Relaxed structures: Cu3Al with Ag on 9 of 18 Cu sites and Sn on 2 of 6 Al sites

The cell and atoms relaxed within their starting symmetry. The learned potential PET-MAD chose the sites of any additives.

The crystal (Ag9Al4Cu9Sn2), relaxed in r2SCAN:
24
Lattice="6.4532 -0.4495 -0.2477 2.549 6.1364 -0.2528 0.104 1.1018 8.8685" pbc="T T T"
Cu 6.288 5.428 -0.301
Cu 5.897 1.061 -0.013
Cu 1.986 3.683 0.542
Al 3.912 5.556 0.615
Al 3.685 1.553 1.203
Ag 5.824 3.412 1.368
Ag 8.015 5.487 1.726
Ag 1.209 1.783 2.309
Ag 3.358 3.831 2.819
Ag 5.466 5.843 2.971
Ag 5.074 1.677 3.631
Sn 7.194 3.609 3.964
Sn 3.062 6.268 4.668
Ag 2.606 2.082 5.026
Ag 4.78 4.066 5.427
Ag 6.883 6.05 5.55
Cu 6.63 1.976 6.244
Cu 2.325 4.312 6.555
Cu 4.575 6.542 6.884
Al 4.176 2.179 7.175
Al 6.63 4.202 7.541
Cu 8.66 6.105 7.484
Cu 4.209 4.451 8.194
Cu 1.928 2.581 8.33
